Relaxed structures from a DFT study of these cases:
- W on Ga's site with added H near the interface of amorphous SiO2 on amorphous InGaZnO4 (model 2)
- W on Ga's site near the interface of amorphous SiO2 on amorphous InGaZnO4 (model 2)

They can include metastable forms and reference structures, such as a clean host or a free molecule. Learned potentials proposed many of the starting structures, and made any amorphous part.

A periodic cell (Ga19In20O150Si35WZn20, charge +2, net moment 1 μB), relaxed in r2SCAN:
245
Lattice="11 0 0 0 11 0 0 0 26.7144" pbc="T T T"
In 10.972 9.042 0.022
In 8.392 5.824 0.077
O 3.478 9.076 0.072
Zn 9.02 1.188 0.226
O 6.991 1.485 0.202
Zn 10.736 3.54 0.598
O 7.233 3.988 0.571
O 6.653 6.917 0.711
Zn 5.863 0.17 0.902
O 6.762 9.486 0.89
O 9.722 10.56 0.976
Ga 2.532 10.509 1.065
Zn 2.659 7.571 1.188
O 9.718 7.822 1.263
Zn 2.378 2.555 1.689
O 3.939 6.259 1.689
O 4.212 0.051 1.764
O 9.582 2.434 1.832
O 1.448 9.166 1.803
O 1.049 4.087 1.995
O 1.607 0.854 2.121
O 9.088 5.359 2.088
In 8.475 9.252 2.225
Zn 10.715 6.59 2.314
Zn 10.563 0.722 2.42
In 7.91 3.469 2.579
In 5.715 6.675 2.572
O 3.493 3.306 3.02
O 1.471 6.834 2.972
In 2.828 5.246 3.162
O 6.629 2.054 3.409
O 7.46 7.676 3.438
Ga 4.573 10.285 3.431
O 8.972 10.818 3.544
O 6.772 5.103 3.649
Ga 1.646 8.598 3.62
In 0.064 3.593 3.745
O 3.552 8.774 3.706
Ga 8.502 6.029 3.813
O 6.371 10.226 3.756
Zn 4.835 2.419 4.025
Zn 1.942 0.794 4.139
O 0.238 1.656 4.313
Ga 7.404 0.682 4.392
O 9.176 4.089 4.4
O 4.45 6.262 4.416
O 10.05 6.804 4.426
O 3.848 0.643 4.475
O 0.939 10.018 4.618
Zn 10.141 0.128 5.145
O 1.549 4.644 5.093
Zn 6.9 8.711 5.088
Ga 5.767 5.18 5.324
Ga 3.745 7.726 5.437
O 4.617 3.67 5.638
O 1.824 7.805 5.558
O 8.645 1.329 5.657
In 0.287 6.36 6.043
O 5.047 9.03 5.958
Ga 2.8 3.671 6.141
O 6.688 6.75 6.149
O 8.273 9.59 6.153
O 6.171 0.989 6.257
In 9.035 3.234 6.375
O 7.087 4.253 6.419
In 4.308 0.075 6.478
O 2.527 1.843 6.489
Ga 1.124 9.492 6.463
O 0.033 10.989 6.948
O 4.005 6.708 7.04
O 9.604 5.312 7.088
Zn 6.129 2.735 7.187
Zn 7.853 0.378 7.274
Ga 7.798 5.813 7.321
O 2.711 9.913 7.298
Ga 0.936 1.493 7.431
O 10.865 2.974 7.417
O 10.885 8.345 7.45
Zn 5.601 7.786 7.47
Ga 9.071 8.849 7.588
O 2.815 4.154 7.926
O 8.035 2.257 8.179
O 1.083 6.135 8.164
Ga 2.991 5.988 8.361
O 8.267 7.39 8.389
Zn 10.971 4.566 8.472
O 4.473 0.61 8.59
Zn 3.416 2.42 8.659
O 8.404 10.127 8.83
O 5.368 3.121 8.973
O 1.711 1.538 9.14
O 7.344 5.173 9.093
O 5.481 8.756 9.05
Ga 0.674 7.822 9.212
In 3.588 9.687 9.177
O 2.589 7.731 9.575
Ga 8.7 2.743 9.804
O 4.2 5.778 9.819
Ga 8.8 6.196 9.843
Ga 5.726 4.72 9.854
O 0.54 9.574 10.036
Zn 9.881 10.564 10.027
In 5.635 1.317 10.173
O 9.698 4.381 10.155
O 9.998 1.512 10.283
O 10.39 7.081 10.305
In 7.091 8.96 10.306
Ga 0.755 1.874 10.612
O 3.865 2.375 10.961
O 7.429 2.215 11.111
Ga 3.685 7.069 11.138
O 3.485 10.447 11.089
O 7.918 7.128 11.205
O 6.206 10.66 11.309
O 1.302 3.552 11.424
O 8.808 9.758 11.587
O 5.902 4.761 11.69
In 1.596 9.932 11.793
W 3.145 3.683 11.925
Zn 10.623 4.694 11.939
O 5.296 7.853 11.851
O 0.945 0.913 12.145
O 3.001 5.559 12.3
In 9.662 7.948 12.319
In 7.79 0.453 12.45
O 2.689 8.117 12.357
Zn 6.727 3.382 12.739
In 6.69 6.443 12.782
In 4.455 9.633 12.766
O 10.763 6.285 12.925
O 4.157 3.508 13.419
Zn 1.402 7.067 13.356
O 0.341 9.021 13.454
O 6.394 1.704 13.565
O 10.149 3.521 13.571
O 7.885 4.773 13.627
O 9.316 0.746 13.834
In 0.388 1.888 13.846
O 8.149 7.622 13.887
O 2.547 10.363 13.856
O 5.661 10.375 14.237
In 3.623 5.244 14.444
O 5.338 6.427 14.455
Si 9.023 4.139 14.611
Si 1.247 9.814 14.595
O 1.954 2.876 14.742
Si 5.696 0.885 14.81
O 0.296 0.056 15.151
O 2.208 6.538 15.179
Si 9.625 10.976 15.227
O 4.246 1.462 15.255
O 8.965 9.545 15.348
O 8.224 2.992 15.429
Si 8.198 8.13 15.424
Si 3.114 2.466 15.784
O 9.774 4.992 15.781
O 4.063 8.268 15.848
Si 5.359 7.301 15.854
O 1.477 8.916 15.906
O 6.675 8.18 15.991
O 6.66 1.031 16.121
O 3.886 3.953 16.168
Si 2.557 7.769 16.227
O 9.26 0.851 16.507
Si 7.99 1.85 16.545
O 8.986 7.276 16.521
O 5.115 6.143 16.969
O 2.46 1.941 17.132
Si 9.372 5.834 17.124
Si 4.645 4.678 17.475
O 2.517 7.416 17.773
O 5.893 3.804 17.915
O 8.135 5.115 17.887
O 8.019 2.452 18.032
O 10.524 6.082 18.223
O 0.464 0.712 18.325
Si 1.744 1.711 18.547
Si 7.39 3.841 18.555
O 3.586 4.768 18.653
O 1.243 3.109 19.185
Si 2.52 7.83 19.349
O 9.802 9.668 19.305
O 2.844 0.996 19.5
O 2.98 9.352 19.581
Si 10.729 10.991 19.584
Si 10.795 6.466 19.792
O 1.048 7.48 19.88
O 3.558 6.908 20.148
O 7.396 3.876 20.158
Si 3.734 5.315 20.19
O 9.799 1.065 20.374
Si 2.544 10.682 20.408
O 9.604 7.328 20.489
Si 1.175 3.855 20.628
O 0.078 5.055 20.552
O 0.948 10.586 20.587
O 5.204 5.091 20.731
Si 9.223 8.899 20.66
O 2.599 4.535 21.012
O 7.631 8.977 21
Si 6.477 4.389 21.401
O 0.908 2.703 21.727
Si 9.313 0.521 21.83
O 3.231 10.867 21.837
O 7.693 0.476 21.91
O 9.781 9.914 21.861
Si 7.144 9.959 22.227
O 5.91 3.15 22.269
O 7.263 5.463 22.28
O 5.549 9.846 22.27
O 9.968 1.445 22.977
Si 4.346 10.654 22.973
Si 0.398 2.196 23.167
O 9.565 4.972 23.39
O 8.78 7.39 23.365
O 4.948 1.041 23.545
Si 8.212 5.87 23.525
Si 5.345 2.596 23.661
O 7.743 9.69 23.718
O 1.341 1.183 24.031
O 3.975 3.341 24.185
O 0.431 3.457 24.162
O 3.719 9.834 24.21
O 0.908 5.981 24.27
Si 8.816 8.658 24.372
Si 10.74 4.869 24.468
O 6.488 2.857 24.792
O 3.204 7.297 24.804
O 10.249 9.191 24.819
O 7.518 5.638 24.937
Si 3.943 8.661 25.294
Si 2.024 6.344 25.384
O 5.543 8.403 25.407
Si 1.179 1.262 25.651
Si 3.46 3.508 25.706
O 8.123 8.171 25.79
O 2.717 4.926 25.911
O 10.204 4.894 26.025
O 10.775 1.857 26.203
O 2.383 2.332 26.244
O 1.476 10.797 26.262
Si 6.368 2.942 26.407
Si 6.685 8.265 26.516
O 1.276 7.134 26.588
O 4.75 3.184 26.688

A periodic cell (Ga19In20O150Si35WZn20, charge +2, net moment 1 μB), relaxed in r2SCAN:
245
Lattice="11 0 0 0 11 0 0 0 26.7144" pbc="T T T"
In 10.984 9.013 0.034
In 8.416 5.79 0.088
O 3.522 9.021 0.146
Zn 9.034 1.15 0.217
O 7.002 1.456 0.173
Zn 10.751 3.504 0.579
O 7.254 3.952 0.554
O 6.713 6.894 0.751
Zn 5.877 0.153 0.906
O 6.768 9.462 0.908
O 9.73 10.527 0.983
Ga 2.544 10.483 1.069
Zn 2.657 7.53 1.215
O 9.725 7.787 1.274
Zn 2.381 2.525 1.674
O 3.946 6.213 1.704
O 4.224 0.04 1.767
O 9.595 2.41 1.838
O 1.447 9.149 1.812
O 1.051 4.06 1.984
O 1.612 0.826 2.122
O 9.092 5.315 2.105
In 8.479 9.209 2.237
Zn 10.708 6.555 2.337
Zn 10.568 0.681 2.418
In 7.897 3.425 2.568
In 5.714 6.641 2.584
O 3.477 3.261 3.028
O 1.473 6.808 2.969
In 2.812 5.203 3.163
O 6.622 1.994 3.383
Ga 4.567 10.238 3.419
O 7.457 7.627 3.453
O 8.957 10.779 3.544
O 6.753 5.053 3.645
Ga 1.651 8.564 3.626
In 0.026 3.542 3.703
O 3.552 8.729 3.728
Ga 8.49 5.977 3.823
O 6.356 10.169 3.779
Zn 4.83 2.362 4.006
Zn 1.933 0.758 4.143
O 0.224 1.614 4.307
Ga 7.386 0.635 4.399
O 9.155 4.049 4.406
O 4.418 6.21 4.447
O 10.039 6.758 4.438
O 3.839 0.592 4.469
O 0.931 9.971 4.624
Zn 10.124 0.086 5.139
O 1.511 4.601 5.06
Zn 6.887 8.654 5.1
Ga 5.744 5.116 5.318
Ga 3.726 7.661 5.48
O 4.598 3.604 5.619
O 1.811 7.745 5.581
O 8.635 1.294 5.652
O 5.032 8.96 5.994
Ga 2.767 3.611 6.07
In 0.258 6.306 6.061
O 6.653 6.704 6.138
O 8.267 9.541 6.144
O 6.163 0.932 6.234
In 9.03 3.199 6.377
O 7.057 4.205 6.419
In 4.307 0 6.455
O 2.497 1.787 6.462
Ga 1.097 9.447 6.466
O 0.006 10.947 6.942
O 9.563 5.273 7.116
O 3.994 6.647 7.12
Zn 6.126 2.667 7.192
Zn 7.844 0.339 7.269
Ga 7.748 5.766 7.316
O 2.691 9.861 7.289
Ga 0.905 1.452 7.425
O 10.858 2.952 7.432
Zn 5.601 7.735 7.501
O 10.864 8.309 7.464
Ga 9.046 8.805 7.592
O 2.76 4.093 7.848
O 8.006 2.243 8.138
O 1.04 6.107 8.2
Ga 2.913 5.89 8.358
O 8.205 7.351 8.374
Zn 3.381 2.343 8.523
Zn 10.932 4.525 8.536
O 4.468 0.554 8.557
O 8.37 10.092 8.815
O 5.302 3.036 8.958
O 1.72 1.462 9.119
O 7.177 5.204 9.097
O 5.4 8.641 9.119
Ga 0.643 7.806 9.237
In 3.544 9.678 9.174
O 2.604 7.69 9.606
Ga 8.644 2.691 9.78
Ga 8.718 6.167 9.841
Ga 5.65 4.604 9.878
O 3.883 5.43 9.985
O 0.532 9.569 10.038
Zn 9.848 10.559 10.017
O 9.562 4.379 10.142
O 10.002 1.511 10.169
In 5.439 1.271 10.273
O 10.305 7.089 10.268
In 7.052 8.925 10.313
Ga 0.725 2.022 10.516
O 1.242 3.834 10.908
O 3.496 10.585 11.045
O 7.357 2.178 11.056
O 3.913 2.582 11.087
O 7.84 7.071 11.207
Ga 3.656 7.22 11.179
O 6.13 10.613 11.315
W 3.09 4.093 11.497
O 8.747 9.73 11.54
O 5.681 4.681 11.752
In 1.562 10.149 11.758
Zn 10.627 4.723 11.902
O 5.283 7.893 11.879
O 0.952 1.149 12.095
In 9.632 7.946 12.284
O 2.676 8.337 12.346
O 3.146 5.819 12.374
In 7.653 0.404 12.46
Zn 6.877 3.393 12.635
O 10.826 6.341 12.848
In 6.619 6.412 12.803
In 4.39 9.715 12.787
O 2.495 3.618 13.261
Zn 1.401 7.225 13.339
O 0.316 9.106 13.378
O 6.22 1.829 13.464
O 8.008 4.766 13.461
O 10.292 3.547 13.561
O 9.077 0.805 13.786
O 8.143 7.582 13.841
O 2.455 10.571 13.807
In 0.871 2.17 13.858
O 5.608 10.508 14.219
In 3.377 5.142 14.429
Si 9.114 4.166 14.538
O 5.249 6.239 14.456
Si 1.166 9.946 14.531
Si 5.616 1.036 14.758
O 0.188 0.168 15.017
Si 9.534 0.057 15.118
O 4.152 1.631 15.156
O 2.105 6.601 15.158
O 8.938 9.575 15.247
O 8.262 3.073 15.375
Si 8.169 8.166 15.356
O 1.694 2.709 15.593
O 4.03 8.273 15.646
O 9.775 5.101 15.7
Si 5.304 7.272 15.749
O 6.608 8.182 15.812
O 1.477 9.036 15.82
O 6.572 1.226 16.061
Si 3.167 2.465 16.116
Si 2.527 7.859 16.136
O 3.905 4.024 16.193
O 9.165 0.852 16.459
Si 7.971 1.933 16.485
O 8.918 7.345 16.508
O 5.095 6.265 16.999
Si 9.38 5.907 17.069
Si 4.661 4.79 17.488
O 3.082 1.904 17.599
O 2.565 7.564 17.696
O 5.913 3.917 17.905
O 8.187 5.163 17.871
O 8.013 2.518 17.981
O 10.556 6.171 18.144
O 0.707 0.772 18.402
Si 7.413 3.907 18.531
O 3.605 4.858 18.672
Si 1.978 1.757 18.774
O 1.381 3.183 19.236
Si 2.563 7.927 19.281
O 9.861 9.757 19.26
O 2.986 9.456 19.543
Si 10.825 0.047 19.576
Si 10.831 6.538 19.717
O 1.101 7.526 19.807
O 2.887 1.09 19.934
O 7.405 3.931 20.136
O 3.622 7.031 20.087
Si 3.766 5.437 20.195
O 9.878 1.125 20.35
O 9.648 7.405 20.422
O 0.095 5.128 20.489
Si 1.225 3.969 20.65
Si 9.261 8.973 20.602
Si 2.542 10.642 20.564
O 5.233 5.194 20.74
O 0.943 10.55 20.652
O 2.618 4.707 21.049
O 7.668 9.036 20.956
Si 6.496 4.449 21.385
Si 9.357 0.575 21.796
O 0.944 2.833 21.765
O 9.793 9.963 21.833
O 7.736 0.525 21.893
O 3.167 10.582 22.021
O 5.911 3.215 22.249
Si 7.203 9.998 22.211
O 7.305 5.495 22.277
O 5.61 9.865 22.299
O 10.009 1.493 22.95
Si 4.398 10.622 23.04
Si 0.433 2.242 23.172
O 4.927 1.089 23.45
O 9.592 4.972 23.401
O 8.817 7.399 23.376
Si 8.244 5.882 23.53
Si 5.345 2.627 23.624
O 7.8 9.716 23.704
O 1.367 1.201 24.018
O 3.982 3.365 24.178
O 0.453 3.461 24.221
O 0.924 5.991 24.273
Si 8.85 8.673 24.375
O 3.882 9.906 24.385
Si 10.761 4.879 24.485
O 6.49 2.844 24.766
O 3.197 7.335 24.799
O 10.284 9.198 24.828
O 7.549 5.644 24.942
Si 2.041 6.355 25.383
O 5.57 8.289 25.449
Si 3.991 8.637 25.363
Si 1.207 1.248 25.64
Si 3.474 3.515 25.702
O 8.154 8.191 25.797
O 2.745 4.942 25.91
O 10.23 4.897 26.045
O 10.795 1.816 26.209
O 2.394 2.34 26.241
O 1.525 10.784 26.248
Si 6.38 2.917 26.381
Si 6.726 8.232 26.541
O 1.288 7.127 26.595
O 4.767 3.174 26.676

A periodic cell (Ga19In20O150Si35WZn20, charge +3), relaxed in r2SCAN:
245
Lattice="11 0 0 0 11 0 0 0 26.7144" pbc="T T T"
In 10.981 9.035 0.003
In 8.409 5.838 0.08
O 3.49 9.057 0.089
Zn 9.033 1.183 0.211
O 7.011 1.494 0.212
Zn 10.758 3.544 0.57
O 7.245 3.996 0.581
O 6.666 6.921 0.728
Zn 5.87 0.174 0.886
O 6.758 9.487 0.896
O 9.726 10.551 0.962
Ga 2.542 10.496 1.058
Zn 2.667 7.553 1.187
O 9.727 7.812 1.247
Zn 2.394 2.547 1.661
O 3.944 6.247 1.721
O 4.223 0.049 1.764
O 1.466 9.156 1.813
O 9.629 2.444 1.863
O 1.078 4.089 1.964
O 1.614 0.847 2.114
O 9.11 5.356 2.088
In 8.482 9.237 2.211
Zn 10.732 6.6 2.31
Zn 10.583 0.692 2.393
In 7.92 3.466 2.569
In 5.72 6.681 2.584
O 1.477 6.825 3
O 3.468 3.271 3.05
In 2.822 5.224 3.168
O 6.648 2.039 3.403
O 7.467 7.669 3.444
Ga 4.589 10.263 3.419
O 8.998 10.794 3.534
O 6.782 5.101 3.647
Ga 1.692 8.587 3.623
In 0.046 3.546 3.668
O 3.592 8.744 3.733
Ga 8.52 6.028 3.801
O 6.381 10.2 3.774
Zn 4.846 2.383 3.987
Zn 1.965 0.779 4.118
O 0.277 1.651 4.344
Ga 7.428 0.656 4.37
O 9.196 4.095 4.391
O 10.047 6.832 4.427
O 3.864 0.614 4.482
O 4.447 6.231 4.474
O 0.985 9.996 4.635
Zn 10.175 0.121 5.125
O 1.548 4.62 5.075
Zn 6.916 8.695 5.103
Ga 5.799 5.169 5.321
Ga 3.763 7.677 5.503
O 8.667 1.328 5.621
O 4.646 3.637 5.633
O 1.862 7.775 5.596
In 0.313 6.344 6.002
O 5.061 8.976 6.009
Ga 2.807 3.642 6.097
O 6.19 0.933 6.24
O 6.705 6.754 6.168
O 8.284 9.594 6.165
In 9.069 3.228 6.346
O 7.131 4.263 6.406
In 4.322 0.009 6.473
O 2.554 1.82 6.525
Ga 1.163 9.483 6.479
O 0.045 10.973 6.939
Zn 6.1 2.721 7.007
O 9.655 5.319 7.062
Zn 7.896 0.391 7.246
O 4.026 6.665 7.179
Ga 7.861 5.832 7.291
Ga 0.939 1.472 7.438
O 2.733 9.874 7.355
O 10.854 2.944 7.463
Zn 5.629 7.756 7.521
O 10.93 8.356 7.477
Ga 9.139 8.881 7.577
O 2.736 4.122 7.885
O 8.097 2.247 8.146
O 1.083 6.178 8.22
Zn 0.043 4.568 8.435
Ga 2.937 5.907 8.409
O 8.321 7.421 8.393
O 4.469 0.563 8.576
Zn 3.4 2.377 8.57
O 5.363 3.111 8.778
O 8.487 10.156 8.829
O 7.45 5.202 9.073
O 5.494 8.689 9.127
O 1.705 1.513 9.161
Ga 0.69 7.87 9.246
In 3.626 9.687 9.252
Ga 8.817 2.801 9.719
O 2.62 7.758 9.666
Ga 8.86 6.242 9.849
Ga 6.197 4.251 9.942
In 5.685 1.331 10.052
O 9.803 4.431 10.13
O 0.537 9.632 10.056
Zn 9.881 10.643 10.103
O 3.632 5.428 10.179
In 7.2 8.988 10.205
O 10.013 1.588 10.394
O 10.408 7.144 10.366
Ga 0.807 1.979 10.631
O 3.948 2.553 10.768
O 7.236 2.783 10.801
O 6.384 10.77 11.136
O 7.861 7.105 11.2
O 3.521 10.457 11.185
O 1.493 3.683 11.311
Ga 3.49 7.138 11.288
W 3.347 4.051 11.529
O 5.602 4.748 11.647
O 8.804 9.718 11.627
In 1.549 10.053 11.812
Zn 10.714 4.748 11.904
O 5.128 7.843 11.975
O 1.002 1.053 12.185
In 9.64 7.931 12.357
O 2.86 5.74 12.528
O 2.532 8.248 12.467
Zn 6.773 3.448 12.693
In 7.603 0.091 12.753
In 6.582 6.484 12.773
O 10.717 6.284 12.983
In 4.266 9.578 12.962
O 3.852 3.545 13.177
O 6.368 1.794 13.469
O 10.178 3.573 13.546
O 7.895 4.829 13.508
Zn 1.351 7.056 13.466
O 0.246 9.118 13.478
O 9.234 0.76 13.838
In 0.407 1.952 13.906
O 8.066 7.671 13.873
O 2.486 10.449 13.95
O 5.78 10.491 14.101
Si 9.027 4.223 14.545
In 3.445 5.133 14.483
O 5.28 6.265 14.473
Si 1.169 9.847 14.629
Si 5.689 1.018 14.746
O 1.928 2.957 14.868
Si 9.563 0.025 15.243
O 0.233 0.105 15.188
O 4.205 1.493 15.151
O 2.103 6.492 15.286
O 8.813 9.628 15.34
O 8.221 3.078 15.366
Si 8.109 8.174 15.417
O 9.723 5.103 15.723
O 3.993 8.234 15.682
Si 3.106 2.452 15.842
Si 5.28 7.239 15.8
O 6.568 8.168 15.928
O 1.416 8.913 15.909
O 6.628 1.17 16.06
O 3.915 3.916 16.195
Si 2.509 7.774 16.233
O 9.214 0.926 16.506
Si 7.978 1.964 16.511
O 8.931 7.362 16.516
O 5.025 6.182 16.996
Si 9.343 5.915 17.098
O 2.529 1.845 17.178
Si 4.617 4.703 17.506
O 2.592 7.523 17.791
O 5.886 3.869 17.949
O 8.114 5.197 17.87
O 8.019 2.553 17.995
O 10.515 6.145 18.176
O 0.478 0.689 18.342
Si 1.756 1.684 18.584
Si 7.391 3.924 18.564
O 3.542 4.771 18.668
O 1.248 3.101 19.167
O 9.799 9.664 19.31
Si 2.539 7.856 19.386
O 2.841 1.003 19.569
Si 10.726 10.982 19.603
O 2.999 9.365 19.673
Si 10.79 6.484 19.761
O 1.051 7.484 19.855
O 7.419 3.937 20.163
Si 3.708 5.308 20.212
O 3.555 6.903 20.175
O 9.786 1.062 20.373
O 0.058 5.054 20.489
O 9.601 7.329 20.479
Si 2.534 10.693 20.48
Si 1.149 3.853 20.61
O 0.935 10.588 20.622
O 5.179 5.056 20.737
Si 9.209 8.896 20.663
O 2.564 4.535 21.025
O 7.616 8.97 21.001
Si 6.476 4.403 21.412
O 0.864 2.707 21.71
Si 9.294 0.521 21.83
O 7.674 0.474 21.902
O 9.762 9.914 21.863
O 3.206 10.901 21.91
Si 7.126 9.958 22.225
O 5.947 3.142 22.272
O 7.233 5.491 22.298
O 5.53 9.848 22.271
O 9.948 1.442 22.98
Si 4.353 10.665 23.007
Si 0.377 2.196 23.158
O 9.554 4.984 23.382
O 8.777 7.403 23.367
Si 8.203 5.886 23.531
O 4.985 1.041 23.575
Si 5.376 2.598 23.666
O 7.726 9.696 23.719
O 1.33 1.186 24.02
O 4.001 3.345 24.18
O 0.416 3.457 24.155
O 3.733 9.849 24.25
O 0.909 5.98 24.265
Si 8.81 8.673 24.369
Si 10.733 4.874 24.455
O 6.513 2.872 24.8
O 3.201 7.3 24.803
O 10.244 9.21 24.811
O 7.523 5.653 24.949
Si 3.95 8.653 25.305
Si 2.026 6.338 25.378
O 5.547 8.383 25.413
Si 1.187 1.256 25.639
Si 3.475 3.507 25.697
O 8.128 8.187 25.796
O 2.725 4.922 25.905
O 10.206 4.897 26.017
O 10.787 1.85 26.208
O 2.397 2.326 26.231
O 1.486 10.791 26.257
Si 6.382 2.95 26.411
Si 6.689 8.262 26.521
O 1.282 7.125 26.591
O 4.76 3.183 26.69

A periodic cell (Ga19In20O150Si35WZn20, charge +3), relaxed in r2SCAN:
245
Lattice="11 0 0 0 11 0 0 0 26.7144" pbc="T T T"
In 10.971 9.026 0.006
In 8.398 5.825 0.076
O 3.481 9.053 0.084
Zn 9.029 1.172 0.207
O 7.006 1.482 0.203
Zn 10.753 3.536 0.569
O 7.242 3.98 0.573
O 6.653 6.907 0.722
Zn 5.864 0.164 0.88
O 6.748 9.473 0.897
O 9.716 10.543 0.966
Ga 2.535 10.489 1.057
Zn 2.661 7.549 1.183
O 9.718 7.806 1.254
Zn 2.392 2.534 1.662
O 3.93 6.238 1.718
O 4.218 0.037 1.761
O 1.461 9.147 1.815
O 9.629 2.436 1.869
O 1.072 4.076 1.968
O 1.607 0.836 2.12
O 9.1 5.344 2.09
In 8.469 9.23 2.214
Zn 10.719 6.588 2.311
Zn 10.575 0.677 2.398
In 7.913 3.451 2.566
In 5.711 6.659 2.579
O 1.46 6.813 3.007
O 3.463 3.259 3.053
In 2.807 5.212 3.161
O 6.648 2.023 3.405
O 7.457 7.649 3.437
Ga 4.586 10.245 3.412
O 8.99 10.784 3.542
O 6.772 5.079 3.643
Ga 1.68 8.575 3.624
In 0.034 3.524 3.666
O 3.58 8.731 3.736
Ga 8.508 6.009 3.805
O 6.379 10.186 3.769
Zn 4.845 2.37 3.989
Zn 1.961 0.765 4.124
Ga 7.42 0.645 4.385
O 0.272 1.633 4.354
O 9.188 4.076 4.397
O 10.03 6.813 4.444
O 3.863 0.597 4.475
O 4.434 6.211 4.466
O 0.973 9.976 4.643
Zn 10.171 0.099 5.134
O 1.538 4.605 5.073
Zn 6.915 8.676 5.09
Ga 5.785 5.141 5.314
Ga 3.759 7.662 5.494
O 8.669 1.304 5.644
O 4.647 3.612 5.634
O 1.853 7.753 5.611
In 0.3 6.314 6.006
O 5.06 8.964 5.998
Ga 2.806 3.626 6.081
O 6.198 0.921 6.227
O 6.692 6.726 6.15
O 8.281 9.563 6.161
In 9.069 3.207 6.356
O 7.119 4.235 6.41
O 2.558 1.802 6.505
Ga 1.146 9.457 6.486
In 4.332 10.996 6.46
O 0.046 10.957 6.957
Zn 6.136 2.687 7.064
O 9.624 5.29 7.083
O 4.036 6.659 7.169
Zn 7.889 0.36 7.257
Ga 7.823 5.798 7.297
O 2.731 9.86 7.338
Ga 0.945 1.464 7.429
O 10.871 2.943 7.449
Zn 5.646 7.759 7.506
O 10.911 8.329 7.489
Ga 9.105 8.834 7.583
O 2.782 4.106 7.868
O 8.069 2.237 8.167
O 1.069 6.132 8.23
Ga 2.933 5.901 8.383
O 8.282 7.374 8.375
Zn 3.437 2.344 8.531
Zn 10.966 4.553 8.465
O 4.517 0.549 8.564
O 5.405 3.073 8.848
O 8.447 10.122 8.828
O 1.752 1.495 9.133
O 7.295 5.213 9.099
O 5.478 8.676 9.12
In 3.609 9.673 9.215
Ga 0.67 7.815 9.254
O 2.644 7.65 9.665
Ga 8.753 2.729 9.776
Ga 5.734 4.618 9.782
Ga 8.772 6.224 9.857
O 3.906 5.33 10.033
Zn 9.933 10.599 10.005
In 5.669 1.307 10.117
O 9.689 4.412 10.149
O 0.585 9.576 10.059
O 10.08 1.551 10.276
O 10.351 7.117 10.337
In 7.132 9.004 10.285
Ga 0.838 1.997 10.583
O 3.947 2.519 10.802
O 7.447 2.251 11.07
O 3.487 10.489 11.107
O 1.507 3.744 11.219
O 7.843 7.131 11.211
Ga 3.546 7.222 11.293
O 6.224 10.681 11.286
W 3.348 4.033 11.529
O 8.823 9.794 11.57
O 5.646 4.66 11.663
In 1.559 10.1 11.829
Zn 10.652 4.794 11.894
O 5.199 7.866 11.924
O 1.021 1.119 12.159
In 9.623 7.988 12.336
O 2.967 5.774 12.393
In 7.773 0.475 12.451
O 2.607 8.312 12.476
Zn 6.787 3.404 12.654
In 6.596 6.469 12.797
O 10.757 6.352 12.931
In 4.38 9.706 12.851
O 3.751 3.539 13.187
Zn 1.342 7.19 13.45
O 6.346 1.773 13.504
O 10.182 3.621 13.526
O 7.886 4.817 13.481
O 0.273 9.136 13.475
O 9.309 0.833 13.796
In 0.401 1.979 13.899
O 8.102 7.636 13.867
O 2.471 10.525 13.901
O 5.645 10.466 14.244
Si 9.017 4.235 14.534
In 3.419 5.184 14.454
O 5.253 6.293 14.463
Si 1.191 9.905 14.624
Si 5.657 0.995 14.779
O 1.889 3.007 14.883
O 0.23 0.134 15.187
Si 9.558 0.052 15.199
O 4.193 1.572 15.163
O 2.092 6.553 15.228
O 8.227 3.077 15.342
O 8.829 9.645 15.26
Si 8.128 8.195 15.391
O 9.691 5.135 15.708
O 4.002 8.252 15.729
Si 3.083 2.504 15.845
Si 5.286 7.264 15.804
O 6.59 8.168 15.902
O 1.447 8.97 15.901
O 6.597 1.201 16.093
O 3.876 3.983 16.184
Si 2.51 7.805 16.224
O 9.182 0.922 16.475
Si 7.96 1.975 16.5
O 8.956 7.411 16.512
O 5.052 6.203 17.001
Si 9.323 5.948 17.088
O 2.509 1.895 17.182
Si 4.614 4.729 17.497
O 8.079 5.24 17.848
O 2.535 7.494 17.774
O 5.874 3.87 17.921
O 8.04 2.593 17.974
O 10.494 6.142 18.177
O 0.458 0.716 18.338
Si 7.378 3.95 18.539
Si 1.738 1.709 18.583
O 3.547 4.788 18.667
O 1.231 3.121 19.176
O 9.782 9.68 19.304
Si 2.51 7.86 19.364
Si 10.708 -0.001 19.595
O 2.822 1.016 19.564
O 2.964 9.376 19.623
Si 10.769 6.489 19.76
O 1.03 7.49 19.858
O 7.396 3.96 20.14
Si 3.698 5.331 20.209
O 3.539 6.926 20.159
O 9.769 1.073 20.376
O 0.036 5.066 20.5
O 9.58 7.339 20.471
Si 2.515 10.695 20.456
Si 1.136 3.873 20.617
O 0.917 10.598 20.611
Si 9.196 8.908 20.655
O 5.164 5.085 20.75
O 2.55 4.562 21.022
O 7.605 8.98 20.997
Si 6.465 4.415 21.401
O 0.861 2.724 21.719
Si 9.284 0.525 21.832
O 7.665 0.479 21.916
O 9.751 9.918 21.86
O 3.193 10.872 21.889
Si 7.119 9.96 22.228
O 5.936 3.151 22.261
O 7.234 5.491 22.292
O 5.524 9.844 22.274
O 9.945 1.444 22.982
Si 4.337 10.66 22.993
Si 0.374 2.198 23.16
O 9.549 4.975 23.386
O 8.777 7.395 23.37
O 4.958 1.046 23.548
Si 8.199 5.879 23.528
Si 5.363 2.599 23.65
O 7.718 9.688 23.721
O 1.326 1.184 24.019
O 3.993 3.348 24.177
O 0.411 3.451 24.168
O 3.725 9.851 24.246
O 0.901 5.976 24.267
Si 8.802 8.667 24.371
Si 10.727 4.869 24.459
O 6.502 2.857 24.789
O 3.192 7.298 24.8
O 10.234 9.207 24.816
O 7.513 5.644 24.945
Si 3.942 8.652 25.298
Si 2.02 6.334 25.376
O 5.538 8.379 25.411
Si 1.182 1.252 25.639
Si 3.469 3.503 25.694
O 8.12 8.176 25.797
O 2.72 4.919 25.905
O 10.2 4.894 26.022
O 10.78 1.843 26.211
O 2.391 2.322 26.232
O 1.477 10.787 26.258
Si 6.376 2.938 26.4
Si 6.679 8.251 26.519
O 1.274 7.119 26.591
O 4.756 3.176 26.685
